Relaxed structures: bilayer ZrNBr (group 59)

The layers stand free in vacuum.

The bilayer (4 Br, 4 N and 4 Zr atoms), relaxed in r2SCAN+rVV10:
12
Lattice="3.6095 0 0 0 4.1035 0 0 0 29.16" pbc="T T F"
Br 0 2.052 7.248
Zr 1.805 2.052 9.335
N 1.805 0 9.943
N 0 2.052 10.498
Zr 0 0 11.106
Br 1.805 0 13.192
Br 0 2.052 15.968
Zr 1.805 2.052 18.054
N 1.805 0 18.662
N 0 2.052 19.218
Zr 0 0 19.825
Br 1.805 0 21.912

One layer alone (2 Br, 2 N and 2 Zr atoms), relaxed in r2SCAN+rVV10:
6
Lattice="3.6095 0 0 0 4.1035 0 0 0 29.16" pbc="T T F"
Br 0 2.052 15.968
Zr 1.805 2.052 18.054
N 1.805 0 18.662
N 0 2.052 19.218
Zr 0 0 19.825
Br 1.805 0 21.912
